Relaxed structures from a DFT study of S on Mo's site in free-standing monolayer MoS2 (2H) under 2% biaxial tension

They can include metastable forms and reference structures, such as a clean host or a free molecule. Learned potentials proposed many of the starting structures, and made any amorphous part.

A slab (Mo35S73, charge +1, net moment 1 μB), relaxed in HSE06:
108
Lattice="19.28 0 0 -9.64 16.697 0 0 0 19" pbc="T T F"
S 16.097 1.827 7.997
S 3.269 1.888 7.96
S 6.462 1.873 7.971
S 9.657 1.864 7.971
S 12.86 1.855 7.971
S -0.014 1.981 7.978
S 11.261 4.644 7.971
S 14.466 4.634 7.974
S -1.606 4.706 7.964
S 1.638 4.68 7.966
S 4.853 4.659 7.97
S 8.057 4.651 7.97
S -3.217 7.434 7.969
S 0.005 7.438 7.969
S 3.221 7.429 7.968
S 6.443 7.43 7.971
S 9.653 7.428 7.971
S 12.858 7.423 7.971
S -4.811 10.195 7.969
S -1.61 10.203 7.969
S 1.593 10.198 7.968
S 4.799 10.183 7.968
S 8.036 10.207 7.971
S 11.246 10.209 7.974
S 6.349 12.928 7.968
S -6.37 12.955 7.963
S -3.197 12.984 7.97
S -0.013 12.979 7.968
S 3.168 12.96 7.963
S 9.629 13.022 7.996
S -7.938 15.699 7.982
S 4.73 15.73 7.968
S 7.843 15.658 7.958
S -4.769 15.776 7.966
S -1.595 15.772 7.968
S 1.58 15.762 7.968
Mo 3.299 0.01 9.501
Mo 6.456 0.011 9.501
Mo 9.636 0.004 9.501
S 0.701 0.399 9.504
Mo 4.864 2.808 9.501
Mo 8.059 2.797 9.501
Mo 11.261 2.789 9.501
Mo 14.471 2.772 9.501
Mo -1.601 2.881 9.5
Mo 1.656 2.852 9.501
Mo -3.216 5.59 9.501
Mo 0.018 5.594 9.501
Mo 3.238 5.586 9.501
Mo 6.452 5.58 9.501
Mo 9.657 5.575 9.501
Mo 12.863 5.569 9.501
Mo 4.821 8.343 9.501
Mo -4.817 8.351 9.501
Mo -1.608 8.355 9.501
Mo 1.609 8.352 9.501
Mo 8.046 8.356 9.501
Mo 11.255 8.354 9.501
Mo -6.408 11.118 9.501
Mo -3.21 11.128 9.501
Mo -0.01 11.126 9.501
Mo 3.19 11.115 9.501
Mo 6.399 11.094 9.5
Mo 9.636 11.143 9.501
Mo -7.95 13.866 9.501
Mo -4.789 13.917 9.501
Mo -1.603 13.915 9.501
Mo 1.581 13.902 9.501
Mo 4.752 13.874 9.501
Mo 7.915 13.886 9.501
Mo 6.346 16.604 9.499
Mo 3.169 16.691 9.501
S 16.097 1.826 11.003
S 3.269 1.889 11.041
S 6.462 1.873 11.031
S 9.657 1.864 11.03
S 12.86 1.855 11.03
S -0.014 1.979 11.024
S 11.26 4.644 11.03
S 14.466 4.633 11.028
S -1.606 4.706 11.039
S 1.638 4.68 11.036
S 4.853 4.659 11.031
S 8.057 4.651 11.032
S -3.217 7.434 11.034
S 0.005 7.438 11.033
S 3.221 7.429 11.034
S 6.443 7.43 11.03
S 9.652 7.428 11.03
S 12.858 7.423 11.031
S -4.811 10.195 11.034
S -1.61 10.203 11.034
S 1.593 10.198 11.034
S 4.8 10.183 11.033
S 8.036 10.207 11.03
S 11.246 10.209 11.028
S 6.349 12.927 11.033
S -6.37 12.955 11.04
S -3.197 12.984 11.033
S -0.012 12.979 11.034
S 3.168 12.96 11.038
S 9.629 13.022 11.005
S -7.94 15.701 11.02
S 4.732 15.73 11.033
S 7.844 15.658 11.042
S -4.769 15.777 11.036
S -1.595 15.772 11.034
S 1.58 15.762 11.034

A slab (Mo35S73, charge +1, net moment 1 μB), relaxed in HSE06:
108
Lattice="19.28 0 0 -9.64 16.697 0 0 0 19" pbc="T T F"
S 3.261 1.883 7.965
S 6.454 1.868 7.97
S 9.649 1.862 7.97
S 12.846 1.859 7.974
S 16.062 1.854 7.983
S -0.025 1.989 7.985
S 8.05 4.646 7.971
S 11.253 4.643 7.971
S 14.459 4.648 7.973
S -1.615 4.708 7.97
S 1.632 4.69 7.962
S 4.846 4.655 7.97
S -3.215 7.441 7.967
S 0.006 7.442 7.969
S 3.22 7.431 7.969
S 6.437 7.424 7.97
S 9.649 7.421 7.971
S 12.857 7.422 7.972
S -4.804 10.193 7.967
S -1.603 10.206 7.97
S 1.601 10.203 7.968
S 4.803 10.183 7.966
S 8.033 10.192 7.974
S 11.255 10.196 7.973
S -6.373 12.945 7.97
S 6.365 12.928 7.958
S -3.193 12.982 7.969
S -0.004 12.982 7.968
S 3.185 12.97 7.968
S 9.636 12.979 7.982
S -7.936 15.684 7.989
S 4.74 15.743 7.958
S -4.764 15.766 7.962
S -1.595 15.77 7.969
S 1.581 15.764 7.966
S 7.961 15.726 8.133
Mo 6.453 0.006 9.501
Mo 9.637 0.004 9.501
S 0.75 0.429 9.503
Mo 4.859 2.805 9.5
Mo 8.051 2.792 9.501
Mo 11.248 2.79 9.501
Mo 14.458 2.789 9.501
Mo -1.624 2.87 9.501
Mo 1.643 2.87 9.5
Mo -3.223 5.603 9.502
Mo 0.015 5.6 9.501
Mo 3.233 5.586 9.501
Mo 6.444 5.575 9.501
Mo 9.651 5.571 9.501
Mo 12.856 5.57 9.501
Mo 4.822 8.343 9.501
Mo 8.041 8.344 9.501
Mo 11.252 8.346 9.501
Mo -4.814 8.352 9.502
Mo -1.605 8.358 9.502
Mo 1.611 8.357 9.501
Mo -6.4 11.105 9.502
Mo -3.205 11.128 9.502
Mo -0.001 11.131 9.501
Mo 3.201 11.118 9.501
Mo 6.4 11.095 9.5
Mo 9.644 11.123 9.501
Mo 7.953 13.817 9.499
Mo -7.971 13.852 9.501
Mo -4.785 13.911 9.501
Mo -1.598 13.913 9.501
Mo 1.589 13.909 9.501
Mo 4.779 13.889 9.5
Mo -6.333 16.686 9.5
Mo 3.17 16.691 9.5
Mo 6.303 16.672 9.499
S 7.963 15.727 10.861
S 3.262 1.884 11.035
S 6.454 1.868 11.031
S 9.648 1.862 11.031
S 12.846 1.859 11.027
S 16.062 1.853 11.018
S -0.024 1.987 11.016
S 8.049 4.646 11.031
S 11.252 4.643 11.032
S 14.459 4.647 11.029
S -1.614 4.707 11.032
S 1.633 4.689 11.04
S 4.846 4.655 11.031
S -3.215 7.441 11.036
S 0.006 7.442 11.034
S 3.221 7.431 11.033
S 6.437 7.423 11.031
S 9.648 7.421 11.032
S 12.857 7.422 11.031
S -4.804 10.193 11.036
S -1.603 10.206 11.033
S 1.601 10.203 11.034
S 4.803 10.183 11.036
S 8.033 10.193 11.027
S 11.255 10.196 11.029
S -6.373 12.946 11.033
S 6.366 12.929 11.042
S -3.193 12.982 11.034
S -0.004 12.982 11.034
S 3.185 12.97 11.033
S 9.635 12.979 11.019
S -7.937 15.686 11.013
S 4.741 15.744 11.042
S -4.764 15.766 11.04
S -1.595 15.77 11.033
S 1.581 15.764 11.035

A slab (Mo35S73, charge +1, net moment 3 μB), relaxed in HSE06:
108
Lattice="19.28 0 0 -9.64 16.697 0 0 0 19" pbc="T T F"
S 6.359 12.931 7.95
S 16.059 1.849 7.988
S 3.268 1.886 7.958
S 6.458 1.87 7.968
S 9.649 1.863 7.969
S 12.844 1.86 7.974
S -0.003 1.984 7.951
S 8.052 4.649 7.969
S 11.255 4.645 7.972
S 14.46 4.648 7.972
S -1.606 4.694 7.962
S 1.635 4.679 7.967
S 4.848 4.657 7.968
S -3.213 7.434 7.97
S 0.005 7.437 7.97
S 3.22 7.43 7.968
S 6.437 7.424 7.969
S 9.65 7.424 7.971
S 12.859 7.425 7.972
S -4.809 10.198 7.97
S -1.606 10.204 7.97
S 1.598 10.2 7.968
S 4.802 10.183 7.967
S 8.033 10.193 7.974
S 11.255 10.199 7.973
S -6.378 12.96 7.962
S -3.197 12.983 7.97
S -0.007 12.981 7.968
S 3.183 12.969 7.97
S 9.63 12.983 7.988
S -7.922 15.704 7.953
S 4.738 15.739 7.95
S -4.767 15.773 7.966
S -1.594 15.771 7.968
S 1.581 15.764 7.967
S 7.954 15.723 8.115
Mo 3.3 0.008 9.499
Mo 6.458 0.01 9.5
Mo 9.637 0.005 9.501
S 0.725 0.411 9.506
Mo 1.654 2.85 9.498
Mo 4.861 2.806 9.499
Mo 8.053 2.795 9.5
Mo 11.248 2.79 9.501
Mo 14.452 2.792 9.501
Mo -1.621 2.872 9.5
Mo -3.216 5.589 9.502
Mo 0.015 5.591 9.501
Mo 3.237 5.586 9.5
Mo 6.447 5.576 9.5
Mo 9.652 5.573 9.501
Mo 12.858 5.573 9.502
Mo 4.822 8.342 9.5
Mo 8.039 8.346 9.501
Mo 11.255 8.349 9.502
Mo -4.815 8.352 9.502
Mo -1.605 8.355 9.502
Mo 1.61 8.353 9.501
Mo -6.408 11.118 9.503
Mo -3.207 11.13 9.502
Mo -0.004 11.129 9.501
Mo 3.199 11.116 9.501
Mo 6.399 11.099 9.5
Mo 9.643 11.12 9.501
Mo 7.93 13.8 9.499
Mo -7.962 13.856 9.501
Mo -4.79 13.915 9.501
Mo -1.6 13.915 9.501
Mo 1.586 13.909 9.501
Mo 4.781 13.891 9.5
Mo 3.172 16.69 9.501
Mo 6.277 16.666 9.499
S 7.955 15.723 10.883
S 16.059 1.848 11.013
S 3.269 1.887 11.039
S 6.457 1.871 11.031
S 9.648 1.863 11.031
S 12.844 1.86 11.028
S 0.001 1.976 11.047
S 8.051 4.649 11.031
S 11.254 4.645 11.031
S 14.459 4.647 11.031
S -1.605 4.692 11.041
S 1.636 4.678 11.032
S 4.848 4.656 11.031
S -3.213 7.434 11.034
S 0.006 7.436 11.033
S 3.22 7.429 11.033
S 6.437 7.424 11.031
S 9.649 7.424 11.031
S 12.859 7.424 11.032
S -4.809 10.198 11.034
S -1.605 10.204 11.033
S 1.599 10.2 11.034
S 4.803 10.183 11.034
S 8.032 10.193 11.028
S 11.254 10.199 11.031
S 6.36 12.931 11.05
S -6.379 12.962 11.042
S -3.197 12.984 11.033
S -0.006 12.982 11.034
S 3.183 12.969 11.031
S 9.629 12.984 11.013
S -7.927 15.712 11.046
S -4.767 15.775 11.033
S -1.595 15.772 11.033
S 1.581 15.765 11.034
S 4.739 15.739 11.05

A slab (Mo35S73), relaxed in HSE06:
108
Lattice="19.28 0 0 -9.64 16.697 0 0 0 19" pbc="T T F"
S 16.083 1.828 7.991
S 3.252 1.878 7.968
S 6.453 1.867 7.971
S 9.654 1.861 7.972
S 12.858 1.854 7.974
S -0.025 1.983 7.984
S 8.051 4.648 7.971
S 11.257 4.642 7.971
S 14.466 4.639 7.975
S -1.613 4.704 7.971
S 1.628 4.689 7.963
S 4.844 4.654 7.971
S -3.215 7.439 7.967
S 0.004 7.443 7.968
S 3.219 7.432 7.969
S 6.438 7.429 7.972
S 9.649 7.427 7.971
S 12.857 7.422 7.972
S -4.805 10.193 7.967
S -1.606 10.204 7.969
S 1.597 10.202 7.967
S 4.801 10.188 7.967
S 8.035 10.207 7.974
S 11.251 10.207 7.975
S -6.374 12.948 7.97
S 6.362 12.938 7.969
S -3.193 12.979 7.968
S -0.007 12.979 7.967
S 3.178 12.966 7.965
S 9.624 13.012 7.991
S -7.939 15.686 7.987
S 4.746 15.737 7.969
S 7.884 15.683 7.981
S -4.765 15.762 7.963
S -1.594 15.769 7.969
S 1.584 15.76 7.967
Mo 6.453 0.005 9.5
Mo 9.638 0.001 9.5
S 0.729 0.418 9.501
Mo 4.854 2.803 9.5
Mo 8.053 2.792 9.5
Mo 11.257 2.788 9.5
Mo 14.47 2.777 9.5
Mo -1.618 2.864 9.5
Mo 1.631 2.868 9.5
Mo -3.22 5.601 9.5
Mo 0.014 5.603 9.5
Mo 3.231 5.586 9.5
Mo 6.445 5.577 9.5
Mo 9.653 5.573 9.5
Mo 12.86 5.568 9.5
Mo 4.82 8.346 9.5
Mo -4.814 8.352 9.5
Mo -1.607 8.358 9.5
Mo 1.608 8.357 9.5
Mo 8.043 8.353 9.5
Mo 11.252 8.352 9.5
Mo -6.4 11.108 9.5
Mo -3.206 11.127 9.5
Mo -0.005 11.128 9.5
Mo 3.194 11.118 9.5
Mo 6.398 11.1 9.5
Mo 9.64 11.141 9.5
Mo -7.971 13.862 9.5
Mo -4.782 13.908 9.5
Mo -1.599 13.911 9.5
Mo 1.586 13.903 9.5
Mo 4.764 13.881 9.5
Mo 7.943 13.892 9.5
Mo 6.364 16.627 9.5
Mo -6.34 16.676 9.5
Mo 3.173 16.687 9.5
S 16.083 1.828 11.009
S 3.253 1.878 11.031
S 6.452 1.868 11.028
S 9.654 1.861 11.028
S 12.858 1.854 11.026
S -0.024 1.982 11.016
S 8.051 4.648 11.029
S 11.257 4.642 11.029
S 14.466 4.639 11.026
S -1.613 4.704 11.03
S 1.628 4.689 11.037
S 4.844 4.654 11.028
S -3.215 7.439 11.034
S 0.004 7.443 11.033
S 3.219 7.432 11.031
S 6.438 7.429 11.028
S 9.649 7.427 11.029
S 12.857 7.422 11.028
S -4.805 10.193 11.034
S -1.606 10.204 11.032
S 1.597 10.202 11.033
S 4.801 10.188 11.033
S 8.035 10.207 11.026
S 11.251 10.207 11.026
S -6.374 12.948 11.03
S 6.363 12.938 11.031
S -3.193 12.979 11.033
S -0.007 12.979 11.033
S 3.178 12.966 11.036
S 9.624 13.012 11.009
S -7.939 15.687 11.013
S 4.746 15.737 11.031
S 7.886 15.683 11.018
S -4.765 15.763 11.037
S -1.594 15.769 11.031
S 1.584 15.76 11.033

A slab (Mo35S73, net moment 2 μB), relaxed in HSE06:
108
Lattice="19.28 0 0 -9.64 16.697 0 0 0 19" pbc="T T F"
S 0.002 1.968 7.949
S 7.84 15.656 7.941
S 16.091 1.814 7.998
S 3.261 1.882 7.96
S 6.457 1.87 7.97
S 9.656 1.862 7.972
S 12.861 1.854 7.973
S 11.262 4.644 7.973
S 14.472 4.634 7.976
S -1.601 4.697 7.958
S 1.632 4.676 7.97
S 4.849 4.656 7.97
S 8.056 4.65 7.971
S -3.213 7.432 7.971
S 0.004 7.438 7.969
S 3.219 7.428 7.969
S 6.441 7.429 7.972
S 9.653 7.43 7.973
S 12.86 7.424 7.973
S -4.81 10.198 7.971
S -1.609 10.202 7.969
S 1.593 10.197 7.968
S 4.798 10.184 7.968
S 8.036 10.209 7.973
S 11.248 10.215 7.976
S 6.349 12.932 7.97
S -6.374 12.961 7.957
S -3.197 12.982 7.97
S -0.013 12.977 7.968
S 3.167 12.96 7.964
S 9.615 13.026 7.998
S -7.936 15.714 7.952
S 4.736 15.73 7.97
S -4.773 15.772 7.969
S -1.597 15.77 7.969
S 1.58 15.76 7.969
Mo 3.288 0.004 9.499
Mo 6.454 0.01 9.5
Mo 9.636 0.003 9.501
S 0.691 0.39 9.504
Mo 1.647 2.843 9.498
Mo 4.858 2.804 9.499
Mo 8.056 2.795 9.5
Mo 11.259 2.788 9.501
Mo 14.472 2.774 9.501
Mo -1.604 2.878 9.5
Mo -3.21 5.587 9.502
Mo 0.016 5.595 9.501
Mo 3.236 5.583 9.5
Mo 6.449 5.578 9.5
Mo 9.657 5.575 9.501
Mo 12.866 5.569 9.501
Mo 4.82 8.342 9.5
Mo -4.814 8.352 9.502
Mo -1.606 8.355 9.502
Mo 1.608 8.352 9.501
Mo 8.044 8.355 9.501
Mo 11.256 8.357 9.501
Mo -6.407 11.124 9.502
Mo -3.207 11.129 9.502
Mo -0.009 11.126 9.501
Mo 3.189 11.114 9.501
Mo 6.396 11.097 9.501
Mo 9.637 11.144 9.501
Mo -7.949 13.864 9.501
Mo -4.787 13.913 9.501
Mo -1.603 13.913 9.501
Mo 1.58 13.901 9.501
Mo 4.751 13.874 9.501
Mo 7.917 13.884 9.501
Mo 6.344 16.612 9.5
Mo 3.17 16.687 9.501
S 16.092 1.814 11.003
S 3.261 1.883 11.037
S 6.457 1.871 11.029
S 9.655 1.863 11.029
S 12.861 1.854 11.028
S 0.005 1.961 11.048
S 11.262 4.644 11.029
S 14.471 4.633 11.027
S -1.6 4.695 11.044
S 1.633 4.674 11.03
S 4.849 4.655 11.029
S 8.056 4.65 11.029
S -3.213 7.432 11.033
S 0.005 7.437 11.033
S 3.219 7.427 11.032
S 6.44 7.429 11.029
S 9.652 7.43 11.029
S 12.86 7.424 11.03
S -4.81 10.198 11.033
S -1.609 10.202 11.033
S 1.593 10.197 11.034
S 4.798 10.184 11.033
S 8.035 10.209 11.028
S 11.248 10.215 11.027
S 6.35 12.932 11.031
S -6.374 12.963 11.046
S -3.197 12.982 11.033
S -0.012 12.978 11.034
S 3.167 12.96 11.037
S 9.615 13.026 11.003
S -7.941 15.721 11.046
S 4.736 15.73 11.031
S -4.774 15.773 11.031
S -1.597 15.771 11.032
S 1.58 15.76 11.033
S 7.841 15.656 11.059

A slab (Mo35S73, charge +2), relaxed in HSE06:
108
Lattice="19.28 0 0 -9.64 16.697 0 0 0 19" pbc="T T F"
S -1.599 4.712 7.934
S 16.093 1.844 7.953
S 3.282 1.887 7.954
S 6.469 1.871 7.973
S 9.655 1.861 7.977
S 12.844 1.85 7.967
S 0.004 1.979 7.961
S 8.062 4.649 7.966
S 11.258 4.642 7.969
S 14.457 4.635 7.957
S 1.65 4.671 7.953
S 4.86 4.657 7.962
S -3.221 7.435 7.96
S 0.005 7.438 7.955
S 3.223 7.426 7.952
S 6.449 7.427 7.959
S 9.658 7.429 7.969
S 12.855 7.427 7.966
S -4.819 10.201 7.977
S -1.615 10.206 7.966
S 1.59 10.198 7.959
S 4.8 10.183 7.954
S 8.05 10.208 7.965
S 11.24 10.217 7.987
S -6.368 12.957 7.981
S -3.201 12.987 7.98
S -0.016 12.982 7.972
S 3.162 12.962 7.961
S 6.366 12.953 7.965
S 9.628 13.042 8.042
S -7.937 15.679 7.988
S 4.676 15.718 7.954
S 7.805 15.695 7.973
S -4.769 15.779 7.977
S -1.595 15.774 7.977
S 1.573 15.765 7.98
Mo 6.31 16.595 9.421
Mo 3.298 0.023 9.508
Mo 6.459 0.014 9.509
Mo 9.634 0.006 9.514
Mo 12.807 0 9.514
S 0.699 0.405 9.504
Mo 1.671 2.845 9.494
Mo 4.869 2.811 9.5
Mo 8.061 2.801 9.505
Mo 11.259 2.788 9.504
Mo 14.465 2.769 9.479
Mo -1.595 2.893 9.47
Mo -3.213 5.58 9.483
Mo 0.022 5.587 9.483
Mo 3.242 5.585 9.489
Mo 6.457 5.58 9.494
Mo 9.658 5.575 9.499
Mo 12.863 5.571 9.495
Mo -4.82 8.347 9.5
Mo 1.611 8.348 9.488
Mo 4.823 8.339 9.484
Mo -1.608 8.352 9.492
Mo 8.045 8.355 9.494
Mo 11.257 8.353 9.505
Mo -6.414 11.123 9.518
Mo -3.21 11.127 9.507
Mo -0.011 11.124 9.499
Mo 3.19 11.112 9.492
Mo 6.404 11.09 9.484
Mo 9.632 11.141 9.52
Mo -7.931 13.868 9.53
Mo -4.79 13.92 9.517
Mo -1.604 13.917 9.511
Mo 1.579 13.902 9.507
Mo 4.748 13.872 9.499
Mo 7.888 13.862 9.577
S 16.11 1.816 10.957
S 3.277 1.898 11.046
S 6.465 1.879 11.036
S 9.656 1.87 11.04
S 12.866 1.866 11.033
S -0.026 1.985 11.015
S 11.263 4.648 11.03
S 14.468 4.624 11.013
S -1.602 4.702 11.019
S 1.643 4.678 11.023
S 4.856 4.665 11.026
S 8.058 4.656 11.032
S -3.214 7.422 11.023
S 0.008 7.431 11.019
S 3.225 7.428 11.021
S 6.44 7.43 11.021
S 9.65 7.427 11.029
S 12.86 7.418 11.033
S -4.81 10.188 11.04
S -1.608 10.194 11.034
S 1.596 10.19 11.026
S 4.801 10.176 11.019
S 8.025 10.198 11.031
S 11.243 10.201 11.042
S 6.31 12.886 11.045
S -3.195 12.981 11.044
S -0.012 12.973 11.039
S 3.166 12.953 11.038
S 9.644 13.014 11.047
S 7.854 15.607 11.026
S -7.923 15.709 11.043
S 4.761 15.733 11.033
S -4.769 15.788 11.047
S -1.597 15.774 11.047
S 1.579 15.761 11.045
S -6.358 12.954 11.066

A slab (Mo35S73, charge -1, net moment 1 μB), relaxed in r2SCAN+rVV10:
108
Lattice="19.4144 0 0 -9.7072 16.8134 0 0 0 19" pbc="T T F"
S -0.02 1.985 7.947
S -7.998 15.802 7.947
S 16.192 1.836 7.983
S 3.261 1.882 7.963
S 6.49 1.876 7.963
S 9.718 1.871 7.964
S 12.948 1.864 7.967
S -1.621 4.728 7.957
S 1.631 4.715 7.96
S 4.87 4.681 7.963
S 8.103 4.678 7.964
S 11.336 4.673 7.965
S 14.57 4.669 7.968
S -3.236 7.488 7.96
S 0.001 7.494 7.959
S 3.238 7.481 7.962
S 6.479 7.479 7.964
S 9.715 7.479 7.965
S 12.948 7.475 7.965
S -4.84 10.266 7.96
S -1.618 10.275 7.96
S 1.607 10.272 7.96
S 4.834 10.261 7.96
S 8.089 10.28 7.967
S 11.33 10.282 7.968
S -6.423 13.044 7.957
S 6.415 13.037 7.965
S -3.216 13.067 7.959
S -0.008 13.068 7.96
S 3.201 13.057 7.958
S 9.687 13.103 7.983
S 4.791 15.849 7.964
S 7.951 15.799 7.96
S -4.808 15.868 7.96
S -1.609 15.876 7.962
S 1.597 15.868 7.96
Mo 6.494 0.002 9.5
S 0.717 0.412 9.501
Mo 4.878 2.816 9.499
Mo 8.104 2.808 9.499
Mo 11.333 2.804 9.5
Mo 14.57 2.794 9.5
Mo -1.638 2.883 9.501
Mo 1.627 2.876 9.5
Mo -3.235 5.635 9.5
Mo 0.008 5.642 9.5
Mo 3.25 5.622 9.5
Mo 6.485 5.613 9.5
Mo 9.719 5.61 9.5
Mo 12.951 5.606 9.5
Mo -4.847 8.41 9.5
Mo -1.618 8.416 9.5
Mo 1.616 8.414 9.5
Mo 4.851 8.404 9.5
Mo 8.095 8.411 9.5
Mo 11.331 8.412 9.5
Mo -6.444 11.193 9.501
Mo -3.227 11.203 9.5
Mo -0.006 11.205 9.5
Mo 3.215 11.195 9.5
Mo 6.44 11.182 9.5
Mo 9.706 11.219 9.501
Mo -8.03 13.951 9.501
Mo -4.817 13.998 9.5
Mo -1.612 14.005 9.5
Mo 1.596 13.999 9.5
Mo 4.801 13.98 9.501
Mo 8.011 13.992 9.502
Mo -6.402 16.783 9.5
Mo -0.003 16.811 9.5
Mo 3.197 16.799 9.5
Mo 6.417 16.752 9.501
S 16.192 1.837 11.019
S 3.262 1.882 11.037
S 6.49 1.877 11.036
S 9.717 1.871 11.035
S 12.948 1.864 11.033
S -1.621 4.728 11.044
S 1.632 4.715 11.04
S 4.871 4.681 11.036
S 8.103 4.678 11.035
S 11.335 4.673 11.035
S 14.57 4.669 11.032
S -3.236 7.488 11.041
S 0.002 7.494 11.041
S 3.238 7.481 11.038
S 6.479 7.479 11.035
S 9.715 7.479 11.035
S 12.948 7.474 11.035
S -4.84 10.266 11.041
S -1.617 10.275 11.04
S 1.607 10.272 11.041
S 4.834 10.261 11.041
S 8.089 10.28 11.034
S 11.33 10.282 11.033
S -6.422 13.044 11.045
S 6.415 13.036 11.037
S -3.216 13.067 11.041
S -0.008 13.068 11.041
S 3.201 13.056 11.042
S 9.687 13.102 11.019
S 4.79 15.849 11.037
S 7.95 15.798 11.044
S -4.808 15.868 11.04
S -1.609 15.876 11.038
S 1.596 15.868 11.04
S -0.019 1.984 11.053
S -7.999 15.803 11.053

A slab (Mo35S73, charge -1, net moment 1 μB), relaxed in HSE06:
108
Lattice="19.28 0 0 -9.64 16.697 0 0 0 19" pbc="T T F"
S 16.082 1.82 7.993
S 3.246 1.875 7.969
S 6.449 1.866 7.973
S 9.653 1.859 7.974
S 12.86 1.852 7.977
S -0.007 1.97 7.959
S 8.051 4.647 7.974
S 11.26 4.642 7.974
S 14.472 4.638 7.978
S -1.606 4.697 7.964
S 1.625 4.685 7.969
S 4.841 4.652 7.973
S -3.212 7.437 7.97
S 0.003 7.443 7.969
S 3.217 7.431 7.971
S 6.437 7.429 7.974
S 9.651 7.429 7.974
S 12.86 7.424 7.975
S -4.805 10.196 7.97
S -1.606 10.204 7.97
S 1.595 10.201 7.969
S 4.8 10.189 7.969
S 8.033 10.209 7.977
S 11.253 10.213 7.978
S 6.364 12.942 7.971
S -6.376 12.957 7.964
S -3.193 12.979 7.969
S -0.008 12.978 7.969
S 3.177 12.965 7.967
S 9.617 13.014 7.993
S -7.941 15.707 7.96
S 4.751 15.737 7.971
S 7.887 15.684 7.972
S -4.771 15.762 7.969
S -1.596 15.767 7.971
S 1.584 15.759 7.969
Mo 6.452 0.004 9.501
Mo 9.637 -0.001 9.502
S 0.711 0.408 9.503
Mo 4.85 2.8 9.501
Mo 8.051 2.791 9.501
Mo 11.256 2.786 9.502
Mo 14.471 2.776 9.502
Mo -1.62 2.866 9.501
Mo 1.627 2.858 9.5
Mo -3.211 5.597 9.502
Mo 0.013 5.604 9.501
Mo 3.23 5.586 9.501
Mo 6.443 5.576 9.501
Mo 9.654 5.573 9.501
Mo 12.864 5.568 9.502
Mo 4.818 8.346 9.501
Mo -4.811 8.354 9.502
Mo -1.605 8.358 9.502
Mo 1.606 8.357 9.502
Mo 8.041 8.354 9.502
Mo 11.255 8.355 9.502
Mo -6.398 11.118 9.502
Mo -3.204 11.128 9.502
Mo -0.006 11.128 9.502
Mo 3.192 11.118 9.502
Mo 6.394 11.102 9.502
Mo 9.639 11.142 9.502
Mo -7.97 13.858 9.501
Mo -4.782 13.906 9.502
Mo -1.6 13.91 9.502
Mo 1.584 13.902 9.502
Mo 4.763 13.881 9.502
Mo 7.946 13.888 9.502
Mo 6.362 16.632 9.502
Mo -6.352 16.678 9.5
Mo 3.173 16.683 9.502
S 16.082 1.821 11.01
S 3.246 1.875 11.031
S 6.449 1.866 11.029
S 9.652 1.859 11.029
S 12.86 1.852 11.026
S -0.006 1.966 11.041
S 8.05 4.647 11.029
S 11.259 4.642 11.029
S 14.472 4.637 11.026
S -1.606 4.697 11.039
S 1.625 4.684 11.033
S 4.841 4.651 11.029
S -3.212 7.437 11.034
S 0.004 7.443 11.034
S 3.217 7.431 11.032
S 6.437 7.429 11.029
S 9.65 7.429 11.029
S 12.86 7.424 11.028
S -4.805 10.197 11.035
S -1.606 10.204 11.034
S 1.596 10.201 11.034
S 4.8 10.189 11.034
S 8.033 10.209 11.026
S 11.252 10.213 11.026
S 6.364 12.942 11.032
S -6.376 12.958 11.039
S -3.193 12.979 11.034
S -0.008 12.978 11.034
S 3.177 12.965 11.036
S 9.618 13.014 11.01
S -7.944 15.709 11.04
S 4.751 15.737 11.032
S 7.887 15.684 11.031
S -4.772 15.762 11.033
S -1.597 15.768 11.032
S 1.584 15.759 11.034
